Relaxed structures from a DFT study of an adlayer of cod on Pt(111)

They can include metastable forms and reference structures, such as a clean host or a free molecule. Learned potentials proposed many of the starting structures, and made any amorphous part.

A slab (C24H36Pt76), relaxed in rev-vdW-DF2 with the first 38 atoms held:
136
Lattice="12.1874 0 0 -6.0937 10.5546 0 0 0 27.5" pbc="T T F"
Pt 0 0 6
Pt 4.811 0.555 6
Pt 9.622 1.111 6
Pt 2.245 1.667 6
Pt 7.056 2.222 6
Pt -0.321 2.777 6
Pt 4.49 3.333 6
Pt 9.301 3.889 6
Pt 1.924 4.444 6
Pt 6.735 5 6
Pt -0.641 5.555 6
Pt 4.169 6.111 6
Pt -3.207 6.666 6
Pt 1.604 7.222 6
Pt 6.414 7.777 6
Pt -0.962 8.333 6
Pt 3.849 8.888 6
Pt -3.528 9.444 6
Pt 1.283 9.999 6
Pt 3.207 0.37 8.283
Pt 8.018 0.926 8.283
Pt 0.641 1.481 8.283
Pt 5.452 2.037 8.283
Pt 10.263 2.592 8.283
Pt 2.886 3.148 8.283
Pt 7.697 3.703 8.283
Pt 0.321 4.259 8.283
Pt 5.132 4.814 8.283
Pt -2.245 5.37 8.283
Pt 2.566 5.925 8.283
Pt 7.377 6.481 8.283
Pt 0 7.036 8.283
Pt 4.811 7.592 8.283
Pt -2.566 8.147 8.283
Pt 2.245 8.703 8.283
Pt -5.132 9.258 8.283
Pt -0.321 9.814 8.283
Pt 4.49 10.369 8.283
Pt 1.611 0.184 10.511
Pt 11.248 1.338 10.535
Pt 8.637 2.398 10.54
Pt 1.288 2.981 10.544
Pt 8.345 5.187 10.52
Pt 3.207 7.387 10.546
Pt 5.462 9.06 10.541
Pt 2.867 10.181 10.524
Pt 6.402 0.718 10.604
Pt 3.875 1.825 10.553
Pt 6.114 3.47 10.577
Pt -1.27 4.1 10.553
Pt 3.56 4.645 10.56
Pt 0.951 5.756 10.566
Pt 5.771 6.281 10.555
Pt -1.558 6.865 10.625
Pt -4.195 7.937 10.553
Pt 0.64 8.544 10.621
Pt -1.91 9.608 10.553
Pt 9.692 1.123 12.748
Pt 0.018 0.012 12.793
Pt 2.253 1.675 12.783
Pt 4.494 3.326 12.826
Pt 9.285 3.879 12.778
Pt 1.976 4.469 12.798
Pt 6.754 4.957 12.805
Pt -3.191 6.658 12.812
Pt 1.614 7.221 12.836
Pt 3.855 8.914 12.761
Pt -3.572 9.421 12.759
Pt 4.772 0.54 13.002
Pt 7.047 2.158 13.007
Pt -0.299 2.808 12.965
Pt -0.632 5.524 13.03
Pt 4.205 6.139 12.998
Pt 6.409 7.74 12.983
Pt -0.953 8.377 13.034
Pt 1.327 10 13.009
C 7.781 0.103 14.986
H 8.887 0.151 14.978
C 7.27 1.516 15.026
C -0.369 3.334 15.005
C -0.523 4.832 15.035
C 4.591 6.715 15.002
C 5.934 7.392 15.019
C -1.106 9.055 15.045
H -2.724 10.414 15.01
C -1.621 10.469 15
H 3.794 7.452 15.197
H 8.1 2.209 15.259
H -1.302 2.831 15.316
H 6.73 6.693 15.334
H -1.943 8.38 15.299
H -2.657 4.966 15.417
H 0.416 5.307 15.36
H 5.24 9.402 15.445
H 0.97 1.704 15.472
H 5.69 2.84 15.52
H 1.748 3.296 15.467
H 5.069 4.672 15.521
H 0.508 7.737 15.502
H -5.191 9.198 15.531
C 0.827 2.759 15.761
H 3.378 5.123 15.79
H -1.747 6.428 15.824
C 6.038 8.713 15.781
C 6.079 1.881 15.893
C -1.709 5.329 15.857
C 4.417 5.482 15.883
C 0.102 8.686 15.892
C 4.889 0.917 16.077
C 1.271 9.673 16.081
H 4.008 1.551 16.27
H 2.157 9.058 16.308
H 6.476 2.108 16.905
H -0.278 8.438 16.905
H 5.041 0.33 17.003
H 1.09 10.276 16.991
C 0.654 2.814 17.305
C -1.632 4.853 17.335
C 5.969 8.551 17.325
H -1.884 3.78 17.371
C 4.75 5.755 17.374
H 5.843 5.854 17.477
H -0.307 2.331 17.561
H 6.706 7.787 17.628
H 1.444 2.186 17.748
H 6.305 9.502 17.77
C 0.728 4.194 17.901
C -0.277 5.081 17.939
H -2.41 5.383 17.91
C 4.067 6.985 17.893
C 4.601 8.214 17.851
H 4.454 4.867 17.959
H 3.992 9.059 18.193
H 1.7 4.493 18.31
H 3.04 6.868 18.257
H -0.086 6.07 18.372

A slab (C24H36Pt76), relaxed in rev-vdW-DF2 with the first 38 atoms held:
136
Lattice="12.1874 0 0 -6.0937 10.5546 0 0 0 27.5" pbc="T T F"
Pt 0 0 6
Pt 4.811 0.555 6
Pt 9.622 1.111 6
Pt 2.245 1.667 6
Pt 7.056 2.222 6
Pt -0.321 2.777 6
Pt 4.49 3.333 6
Pt 9.301 3.889 6
Pt 1.924 4.444 6
Pt 6.735 5 6
Pt -0.641 5.555 6
Pt 4.169 6.111 6
Pt -3.207 6.666 6
Pt 1.604 7.222 6
Pt 6.414 7.777 6
Pt -0.962 8.333 6
Pt 3.849 8.888 6
Pt -3.528 9.444 6
Pt 1.283 9.999 6
Pt 3.207 0.37 8.283
Pt 8.018 0.926 8.283
Pt 0.641 1.481 8.283
Pt 5.452 2.037 8.283
Pt 10.263 2.592 8.283
Pt 2.886 3.148 8.283
Pt 7.697 3.703 8.283
Pt 0.321 4.259 8.283
Pt 5.132 4.814 8.283
Pt -2.245 5.37 8.283
Pt 2.566 5.925 8.283
Pt 7.377 6.481 8.283
Pt 0 7.036 8.283
Pt 4.811 7.592 8.283
Pt -2.566 8.147 8.283
Pt 2.245 8.703 8.283
Pt -5.132 9.258 8.283
Pt -0.321 9.814 8.283
Pt 4.49 10.369 8.283
Pt 1.574 0.171 10.548
Pt 6.407 0.744 10.539
Pt 1.27 2.938 10.501
Pt 3.562 4.624 10.531
Pt 0.951 5.736 10.497
Pt -1.599 6.875 10.543
Pt 3.251 7.393 10.546
Pt 0.626 8.515 10.524
Pt 2.918 10.183 10.535
Pt 11.223 1.262 10.586
Pt 3.916 1.866 10.591
Pt 8.671 2.4 10.552
Pt 6.101 3.568 10.608
Pt -1.299 4.041 10.594
Pt 8.351 5.142 10.6
Pt 5.786 6.294 10.607
Pt -4.19 7.933 10.554
Pt -1.935 9.645 10.552
Pt 5.496 9.073 10.653
Pt 2.324 1.644 12.722
Pt 1.909 4.434 12.697
Pt 7.02 2.222 12.764
Pt -0.624 5.555 12.809
Pt -3.146 6.643 12.78
Pt 1.609 7.222 12.767
Pt 3.85 8.871 12.837
Pt -3.562 9.42 12.784
Pt 1.314 9.986 12.755
Pt 9.605 1.091 12.934
Pt -0.266 2.754 12.899
Pt 4.825 0.494 13.012
Pt 4.516 3.388 13.024
Pt 4.127 6.092 12.974
Pt 6.401 7.728 13.014
Pt -0.942 8.332 12.956
Pt 12.158 0.031 13.139
Pt 9.371 3.815 13.053
Pt 6.795 5.009 13.072
H 8.071 1.338 14.933
C 9.16 1.542 14.935
C 0.27 2.392 14.893
H 1.358 2.596 14.854
H 2.642 5.36 14.924
C 9.342 3.029 15.046
C 4.291 4.05 15.032
C 3.743 5.451 14.952
C 6.507 7.132 15.047
C -0.98 8.881 14.988
C -1.123 10.38 15.022
C 0.087 0.915 15.102
C 7.03 5.724 15.067
H 8.132 5.773 15.107
H 5.909 0.312 15.349
H 1.062 0.467 15.35
H 3.465 3.361 15.282
H 8.364 3.467 15.277
H 7.312 7.837 15.326
H -1.921 8.403 15.303
H 1.155 8.64 15.321
H 0.035 4.42 15.412
H 4.858 8.415 15.403
H 5.994 2.837 15.503
H 3.366 10.099 15.535
H -3.204 10.296 15.542
H 3.57 1.375 15.596
H 0.182 7.2 15.672
C 3.782 0.322 15.837
C -0.324 3.454 15.81
C 5.255 7.488 15.842
C 0.2 8.3 15.762
C 9.771 0.539 15.902
C 5.486 3.724 15.92
C -1.841 3.57 16.046
C 4.073 6.507 16.005
H 3.171 7.135 16.099
C 11.278 0.514 16.177
H -2.065 4.64 16.203
C 6.528 4.816 16.2
H 5.44 10.059 16.529
H 7.4 4.311 16.645
H 0.167 3.341 16.8
H 9.251 0.669 16.876
H 5.087 3.397 16.903
H 5.59 7.762 16.864
H 11.496 1.18 17.035
H 10.095 3.074 17.006
H 6.155 5.474 17.002
H 4.162 5.976 16.971
C 0.172 8.709 17.261
H 0.438 9.777 17.337
C 3.994 0.206 17.372
H 4.962 0.674 17.623
H 0.96 8.145 17.788
H 3.217 0.817 17.861
C -1.168 8.463 17.888
C -2.168 9.356 17.91
H -1.356 7.457 18.278
H -3.134 9.044 18.324

A slab (C24H36Pt76), relaxed in rev-vdW-DF2 with the first 38 atoms held:
136
Lattice="12.1874 0 0 -6.0937 10.5546 0 0 0 27.5" pbc="T T F"
Pt 0 0 6
Pt 4.811 0.555 6
Pt 9.622 1.111 6
Pt 2.245 1.667 6
Pt 7.056 2.222 6
Pt -0.321 2.777 6
Pt 4.49 3.333 6
Pt 9.301 3.889 6
Pt 1.924 4.444 6
Pt 6.735 5 6
Pt -0.641 5.555 6
Pt 4.169 6.111 6
Pt -3.207 6.666 6
Pt 1.604 7.222 6
Pt 6.414 7.777 6
Pt -0.962 8.333 6
Pt 3.849 8.888 6
Pt -3.528 9.444 6
Pt 1.283 9.999 6
Pt 3.207 0.37 8.283
Pt 8.018 0.926 8.283
Pt 0.641 1.481 8.283
Pt 5.452 2.037 8.283
Pt 10.263 2.592 8.283
Pt 2.886 3.148 8.283
Pt 7.697 3.703 8.283
Pt 0.321 4.259 8.283
Pt 5.132 4.814 8.283
Pt -2.245 5.37 8.283
Pt 2.566 5.925 8.283
Pt 7.377 6.481 8.283
Pt 0 7.036 8.283
Pt 4.811 7.592 8.283
Pt -2.566 8.147 8.283
Pt 2.245 8.703 8.283
Pt -5.132 9.258 8.283
Pt -0.321 9.814 8.283
Pt 4.49 10.369 8.283
Pt 1.559 0.156 10.529
Pt 6.45 0.747 10.518
Pt 3.849 1.851 10.479
Pt 1.262 2.994 10.51
Pt 6.149 3.493 10.529
Pt 3.53 4.652 10.544
Pt 0.642 8.493 10.518
Pt -1.962 9.611 10.511
Pt 11.22 1.244 10.635
Pt 8.71 2.404 10.562
Pt -1.267 4.105 10.579
Pt 8.344 5.216 10.561
Pt 0.944 5.746 10.584
Pt 5.73 6.297 10.592
Pt -1.641 6.822 10.618
Pt 3.197 7.38 10.631
Pt -4.186 7.946 10.597
Pt 5.466 9.05 10.628
Pt 2.922 10.173 10.55
Pt 4.836 0.553 12.732
Pt 2.237 1.685 12.681
Pt 4.537 3.296 12.726
Pt -0.335 2.749 12.805
Pt 9.327 3.94 12.81
Pt 6.722 4.954 12.77
Pt -1.003 8.37 12.75
Pt 1.29 9.976 12.755
Pt 1.929 4.398 12.89
Pt 1.565 7.229 12.946
Pt 3.843 8.877 12.858
Pt -3.531 9.49 12.904
Pt 9.606 1.12 13.024
Pt 7.09 2.199 12.955
Pt 6.375 7.723 12.972
Pt -0.607 5.566 13.08
Pt 4.056 6.053 13.143
Pt -3.251 6.728 13.114
Pt -6.056 10.507 13.128
H 2.926 0.544 14.854
H 3.067 3.279 14.875
C 2.499 4.228 14.9
C 0.917 7.272 14.943
H 0.351 8.224 14.941
C -3.703 10.13 14.895
C 8.943 1.347 15.024
C 7.571 1.966 14.996
H 6.195 6.241 15.017
C 6.721 7.211 14.978
C 3.47 5.352 15.119
C -0.07 6.144 15.065
C -3.995 6.934 15.118
C -5.167 10.421 15.081
H 8.885 0.294 15.345
H 0.804 0.939 15.31
H 7.604 3.022 15.321
H -1.058 6.566 15.3
H 0.78 3.099 15.352
H 10.106 3.126 15.403
H 4.46 4.927 15.363
H 8.336 5.872 15.391
H -1.859 9.261 15.416
H 6.493 0.145 15.451
H 5.489 1.605 15.46
H 4.917 8.134 15.501
H 2.642 8.343 15.531
C 6.479 1.21 15.748
H 10.941 1.617 15.797
C 9.965 2.123 15.846
C 1.29 3.973 15.794
C -2.882 9.251 15.831
C 2.078 7.47 15.907
C 5.943 8.145 15.898
C 0.224 5.046 16.069
C -3.265 7.795 16.137
C 6.305 9.615 16.142
C 3.065 6.338 16.205
H -0.72 4.517 16.275
H -2.343 7.278 16.45
H 5.366 10.13 16.401
H 3.966 6.796 16.628
H 1.679 3.624 16.775
H -2.81 9.788 16.801
H 5.895 7.651 16.891
H 1.644 7.798 16.876
H 0.473 5.572 17.013
H 2.658 5.714 17.023
H -3.91 7.777 17.038
H -5.247 9.691 17.048
C 6.614 1.328 17.292
C 9.525 2.288 17.329
H 8.726 3.046 17.374
H 6.677 2.401 17.549
H 5.676 0.956 17.735
C 7.773 0.573 17.886
C 9.044 1 17.929
H 10.378 2.689 17.901
H 1.453 10.135 18.291
H 9.802 0.339 18.363

A slab (C32H48Pt76), relaxed in rev-vdW-DF2 with the first 38 atoms held:
156
Lattice="12.1874 0 0 -6.0937 10.5546 0 0 0 27.5" pbc="T T F"
Pt 0 0 6
Pt 4.811 0.555 6
Pt 9.622 1.111 6
Pt 2.245 1.667 6
Pt 7.056 2.222 6
Pt -0.321 2.777 6
Pt 4.49 3.333 6
Pt 9.301 3.889 6
Pt 1.924 4.444 6
Pt 6.735 5 6
Pt -0.641 5.555 6
Pt 4.169 6.111 6
Pt -3.207 6.666 6
Pt 1.604 7.222 6
Pt 6.414 7.777 6
Pt -0.962 8.333 6
Pt 3.849 8.888 6
Pt -3.528 9.444 6
Pt 1.283 9.999 6
Pt 3.207 0.37 8.283
Pt 8.018 0.926 8.283
Pt 0.641 1.481 8.283
Pt 5.452 2.037 8.283
Pt 10.263 2.592 8.283
Pt 2.886 3.148 8.283
Pt 7.697 3.703 8.283
Pt 0.321 4.259 8.283
Pt 5.132 4.814 8.283
Pt -2.245 5.37 8.283
Pt 2.566 5.925 8.283
Pt 7.377 6.481 8.283
Pt 0 7.036 8.283
Pt 4.811 7.592 8.283
Pt -2.566 8.147 8.283
Pt 2.245 8.703 8.283
Pt -5.132 9.258 8.283
Pt -0.321 9.814 8.283
Pt 4.49 10.369 8.283
Pt 6.424 0.753 10.542
Pt 0.962 5.719 10.547
Pt 5.794 6.296 10.547
Pt 3.214 7.399 10.496
Pt 0.66 8.564 10.548
Pt -1.934 9.628 10.547
Pt 2.894 10.192 10.546
Pt 1.615 0.186 10.562
Pt 11.207 1.279 10.555
Pt 3.826 1.848 10.565
Pt 8.683 2.398 10.558
Pt 1.299 2.926 10.608
Pt 6.092 3.549 10.557
Pt -1.267 4.091 10.561
Pt 3.488 4.607 10.562
Pt 8.323 5.189 10.562
Pt -1.572 6.834 10.556
Pt -4.15 7.983 10.599
Pt 5.494 9.036 10.556
Pt 4.859 0.592 12.793
Pt 7.055 2.28 12.801
Pt -0.341 2.746 12.799
Pt 4.471 3.328 12.825
Pt 9.311 3.902 12.807
Pt 4.141 6.096 12.761
Pt -3.152 6.673 12.807
Pt 1.635 7.26 12.755
Pt -0.924 8.356 12.794
Pt 3.875 8.856 12.763
Pt 6.09 10.519 12.795
Pt 9.62 1.08 12.987
Pt 1.889 4.433 12.991
Pt 6.708 5.033 12.996
Pt -0.584 5.593 12.996
Pt 6.438 7.743 13.012
Pt -3.475 9.46 12.975
Pt 1.317 10.044 12.985
Pt 2.217 1.607 13.076
C 9.251 0.549 15.008
C 1.283 4.657 15.006
C 0.113 5.596 15.004
C 6.394 5.608 15.013
C 6.516 7.103 15.034
C -3.415 9.988 15.013
C 1.785 10.49 15.006
C 2.29 0.883 15.081
H 0.944 3.64 15.239
H 5.355 5.293 15.208
H 0.447 6.628 15.195
H 3.924 10.336 15.218
H 7.12 0.688 15.279
H 7.535 7.388 15.345
H 0.174 0.55 15.388
H -1.646 4.396 15.433
H 4.466 7.726 15.36
H 2.223 8.399 15.386
H -1.766 8.629 15.358
H -4.237 9.349 15.373
H 3.116 1.502 15.468
H 3.348 4.358 15.519
H -1.328 10.347 15.457
H 10.477 2.204 15.602
H 8.748 2.561 15.6
H 7.25 3.743 15.59
H 8.401 5.093 15.617
H 2.819 6.046 15.659
C -2.116 9.615 15.716
C 2.511 5.002 15.844
C 5.453 7.848 15.841
H 0.564 8.883 15.762
H 5.676 8.929 15.821
C 1.614 9.211 15.821
C 1.009 1.079 15.887
C 9.488 1.79 15.86
H 0.72 2.137 15.928
C 7.366 4.805 15.862
C -1.096 5.245 15.872
H -1.787 6.106 15.858
C 1.15 0.533 17.337
H -0.259 3.886 17.339
C -0.746 4.876 17.336
H 4.885 6.355 17.303
C 5.344 7.357 17.311
C 2.027 9.39 17.304
C -2.287 9.53 17.257
H 3.126 9.457 17.348
H -4.986 9.989 17.296
C 9.463 1.538 17.393
C 2.296 4.762 17.363
C 7.139 4.912 17.393
H 1.842 3.765 17.487
H -3.119 8.834 17.464
H 10.162 0.714 17.619
H 6.089 4.638 17.606
H -1.378 9.055 17.664
H 3.288 4.708 17.843
H 4.647 8.022 17.846
H 1.736 8.479 17.844
C 7.516 0.043 17.946
H 0.274 0.865 17.918
H 9.879 2.436 17.878
H 7.761 4.135 17.862
H -1.696 4.761 17.887
C 3.581 0.291 17.953
C 2.421 0.961 18.014
C 8.106 1.244 17.968
C 1.47 5.814 18.042
C 0.131 5.876 18.026
C 7.472 6.238 18.015
C 6.666 7.309 18.015
H 4.454 0.743 18.436
H 7.567 2.081 18.423
H 0.424 10.489 18.38
H 8.448 6.319 18.508
H -0.366 6.718 18.522
H 7.002 8.221 18.517
H 2.403 1.914 18.551
H 2.027 6.598 18.564

A slab (C32H48Pt76), relaxed in rev-vdW-DF2 with the first 38 atoms held:
156
Lattice="12.1874 0 0 -6.0937 10.5546 0 0 0 27.5" pbc="T T F"
Pt 0 0 6
Pt 4.811 0.555 6
Pt 9.622 1.111 6
Pt 2.245 1.667 6
Pt 7.056 2.222 6
Pt -0.321 2.777 6
Pt 4.49 3.333 6
Pt 9.301 3.889 6
Pt 1.924 4.444 6
Pt 6.735 5 6
Pt -0.641 5.555 6
Pt 4.169 6.111 6
Pt -3.207 6.666 6
Pt 1.604 7.222 6
Pt 6.414 7.777 6
Pt -0.962 8.333 6
Pt 3.849 8.888 6
Pt -3.528 9.444 6
Pt 1.283 9.999 6
Pt 3.207 0.37 8.283
Pt 8.018 0.926 8.283
Pt 0.641 1.481 8.283
Pt 5.452 2.037 8.283
Pt 10.263 2.592 8.283
Pt 2.886 3.148 8.283
Pt 7.697 3.703 8.283
Pt 0.321 4.259 8.283
Pt 5.132 4.814 8.283
Pt -2.245 5.37 8.283
Pt 2.566 5.925 8.283
Pt 7.377 6.481 8.283
Pt 0 7.036 8.283
Pt 4.811 7.592 8.283
Pt -2.566 8.147 8.283
Pt 2.245 8.703 8.283
Pt -5.132 9.258 8.283
Pt -0.321 9.814 8.283
Pt 4.49 10.369 8.283
Pt 6.427 0.721 10.505
Pt 3.846 1.848 10.506
Pt 1.274 2.95 10.504
Pt 3.538 4.641 10.55
Pt 0.96 5.746 10.543
Pt -1.93 9.611 10.55
Pt 2.901 10.185 10.542
Pt 1.592 0.143 10.615
Pt 11.237 1.27 10.553
Pt 8.696 2.384 10.591
Pt 6.11 3.522 10.553
Pt -1.325 4.073 10.556
Pt 8.324 5.17 10.552
Pt 5.761 6.261 10.63
Pt -1.605 6.871 10.556
Pt 3.21 7.39 10.552
Pt -4.178 7.964 10.554
Pt 0.633 8.475 10.612
Pt 5.466 9.067 10.561
Pt 4.819 0.573 12.765
Pt 2.256 1.647 12.799
Pt 7.059 2.16 12.785
Pt -0.326 2.798 12.779
Pt 4.482 3.311 12.807
Pt 1.915 4.389 12.774
Pt -0.652 5.547 12.791
Pt -3.212 6.652 12.781
Pt 6.413 7.75 12.829
Pt 3.858 8.848 12.779
Pt 1.297 9.966 12.787
Pt 0.004 0.02 13.02
Pt 9.658 1.067 12.981
Pt 9.272 3.881 12.996
Pt 6.741 4.942 13.007
Pt 4.145 6.085 13.027
Pt 1.612 7.173 12.99
Pt -0.975 8.357 13.021
Pt -3.51 9.419 12.998
C 11.652 0.38 15.035
C 10.237 0.878 15.006
C 8.671 4.04 15.017
C 7.284 4.617 15.024
C 3.47 6.195 15.033
C 2.1 6.817 15.015
C -1.499 8.769 15.037
C -2.902 9.308 15.019
H 5.762 0.043 15.128
H 0.517 2.27 15.195
H 10.2 1.935 15.308
H 8.617 2.983 15.318
H 3.389 5.127 15.292
H -2.911 10.384 15.263
H 1.071 4.953 15.406
H 7.282 5.66 15.386
H -2.272 5.772 15.381
H 0.019 6.374 15.397
H 2.124 7.852 15.395
H 8.213 0.321 15.507
H 6.388 2.706 15.493
H 5.238 4.045 15.492
H -1.484 7.759 15.475
H 4.702 7.907 15.541
H 3.276 9.538 15.547
H 5.602 9.916 15.454
H -4.923 8.781 15.598
C 1.009 6.014 15.717
H -3.758 7.462 15.734
C -0.481 9.676 15.726
C 9.241 0.049 15.801
H 1.435 0.882 15.791
C 0.426 1.32 15.758
C 6.265 3.768 15.78
H -1.523 4.237 15.825
C -2.478 4.79 15.841
H 0.495 9.165 15.769
H 5.442 6.347 15.891
C 4.489 6.894 15.924
C -3.889 8.546 15.893
H 4.327 0.251 17.061
H -0.944 2.321 17.107
C -0.06 1.669 17.193
C -0.914 10.111 17.151
C 9.349 0.272 17.334
C 6.38 3.919 17.322
C 9.251 5.026 17.306
H 8.425 5.758 17.296
C 1.078 6.115 17.262
C 4.002 7.017 17.395
H 3.22 7.794 17.434
C -3.738 8.897 17.4
H 9.188 1.346 17.5
H 1.147 7.184 17.532
H -3.801 9.996 17.487
H 6.008 0.132 17.596
H 6.354 4.998 17.558
H 0.729 2.265 17.682
H 0.114 5.76 17.663
H 5.466 3.482 17.754
H -2.104 5.5 17.849
H 2.395 10.311 17.796
C 2.194 5.341 17.902
H -4.627 8.499 17.918
C 11.792 0.467 18.025
C 7.57 3.282 17.981
C 8.815 3.778 18.008
C 3.47 5.741 17.979
H 4.848 7.387 17.997
C -1.28 8.952 18.029
C 4.511 10.396 18.046
C -2.502 8.405 18.105
H 1.929 4.367 18.33
H 7.382 2.332 18.492
H 9.59 3.218 18.544
H 4.188 5.084 18.475
H 0.411 0.049 18.633
H -0.471 8.496 18.609
H 4.424 9.511 18.681
H -2.632 7.536 18.756

A slab (C32H48Pt76), relaxed in rev-vdW-DF2 with the first 38 atoms held:
156
Lattice="12.1874 0 0 -6.0937 10.5546 0 0 0 27.5" pbc="T T F"
Pt 0 0 6
Pt 4.811 0.555 6
Pt 9.622 1.111 6
Pt 2.245 1.667 6
Pt 7.056 2.222 6
Pt -0.321 2.777 6
Pt 4.49 3.333 6
Pt 9.301 3.889 6
Pt 1.924 4.444 6
Pt 6.735 5 6
Pt -0.641 5.555 6
Pt 4.169 6.111 6
Pt -3.207 6.666 6
Pt 1.604 7.222 6
Pt 6.414 7.777 6
Pt -0.962 8.333 6
Pt 3.849 8.888 6
Pt -3.528 9.444 6
Pt 1.283 9.999 6
Pt 3.207 0.37 8.283
Pt 8.018 0.926 8.283
Pt 0.641 1.481 8.283
Pt 5.452 2.037 8.283
Pt 10.263 2.592 8.283
Pt 2.886 3.148 8.283
Pt 7.697 3.703 8.283
Pt 0.321 4.259 8.283
Pt 5.132 4.814 8.283
Pt -2.245 5.37 8.283
Pt 2.566 5.925 8.283
Pt 7.377 6.481 8.283
Pt 0 7.036 8.283
Pt 4.811 7.592 8.283
Pt -2.566 8.147 8.283
Pt 2.245 8.703 8.283
Pt -5.132 9.258 8.283
Pt -0.321 9.814 8.283
Pt 4.49 10.369 8.283
Pt 1.6 0.183 10.544
Pt 3.519 4.612 10.549
Pt 8.351 5.164 10.538
Pt 5.786 6.326 10.549
Pt -1.577 6.811 10.54
Pt 3.188 7.397 10.511
Pt -4.182 7.959 10.538
Pt 0.641 8.516 10.537
Pt -1.908 9.644 10.54
Pt 6.421 0.745 10.561
Pt 11.249 1.254 10.57
Pt 3.883 1.838 10.606
Pt 8.677 2.434 10.562
Pt 1.309 2.961 10.563
Pt 6.058 3.525 10.565
Pt -1.275 4.046 10.565
Pt 0.948 5.681 10.624
Pt 5.446 9.082 10.553
Pt 2.839 10.191 10.562
Pt 9.628 1.098 12.801
Pt 2.266 1.621 12.811
Pt 7.075 2.249 12.8
Pt -0.287 2.727 12.81
Pt 6.745 5.016 12.798
Pt 4.176 6.137 12.767
Pt -3.23 6.691 12.774
Pt 1.577 7.195 12.794
Pt -0.978 8.268 12.775
Pt 3.804 8.889 12.784
Pt -3.479 9.434 12.777
Pt 4.866 0.555 13.003
Pt 4.491 3.365 13.005
Pt 9.31 3.906 12.975
Pt 1.98 4.412 13.03
Pt -0.655 5.486 13.029
Pt 6.381 7.799 12.975
Pt 1.248 9.975 12.99
Pt -6.062 10.51 13.012
C 5.468 0.335 15.024
C -2.53 4.392 15.002
C -1.168 5.029 15.039
C 6.181 8.365 15.003
C 6.39 9.853 15.02
C 0.562 9.971 15
C 3.965 3.598 15.054
C 2.634 4.3 15.065
H 8.888 5.147 15.23
H 3.243 6.379 15.152
H 5.129 8.112 15.234
H 0.234 8.934 15.174
H -4.742 10.081 15.24
H 5.772 1.359 15.307
H 9.958 2.276 15.349
H 3.833 2.541 15.331
H -0.391 4.289 15.306
H 10.542 0.156 15.44
H 6.082 3.927 15.402
H 8.369 0.65 15.489
H 1.848 3.634 15.462
H 1.549 6.088 15.483
H 7.049 6.455 15.498
H 3.379 0.5 15.556
H -0.161 6.863 15.625
H -4.012 7.812 15.641
H -2.101 9.397 15.563
H 5.076 5.325 15.724
C 2.553 5.694 15.682
H -1.917 6.935 15.747
H 8.348 2.88 15.763
C 9.425 3.12 15.814
C 5.113 4.231 15.837
C 7.132 7.503 15.83
H 2.484 9.476 15.808
C -1.842 10.437 15.831
C 11.549 0.14 15.884
H -0.268 1.18 15.878
C -1.047 6.276 15.912
C 1.764 10.31 15.878
C 2.851 5.791 17.217
H -1.214 3.218 17.327
C 9.871 3.211 17.295
C 5.13 3.82 17.339
H 4.747 9.25 17.338
C 5.327 10.189 17.344
C 4.454 0.002 17.366
C 7.494 0.014 17.363
H 6.968 0.981 17.429
H 5.707 2.886 17.429
C -0.925 5.908 17.418
H 3.858 6.217 17.353
C 6.832 7.551 17.352
H -0.233 5.053 17.508
H 5.746 7.417 17.499
H 4.877 0.995 17.58
H 2.147 6.517 17.652
H 9.545 2.286 17.799
H 7.321 6.68 17.814
H -2.636 10.532 17.831
H 8.435 0.125 17.927
H 10.824 0.372 17.905
H 5.719 4.58 17.889
H -0.45 6.75 17.939
C 3.795 3.623 18.012
C 9.324 4.408 18.011
C 2.777 4.492 17.962
C -4.879 8.81 18.016
C -0.779 9.482 17.959
C 0.561 9.485 17.968
C -5.539 9.976 18.016
C -2.244 5.594 18.062
H -1.307 8.625 18.39
H 1.092 8.63 18.401
H 1.016 0.295 18.491
H 1.843 4.244 18.477
H 8.339 4.3 18.48
H -3.897 8.762 18.498
H 3.663 2.698 18.582
H -2.741 6.424 18.577
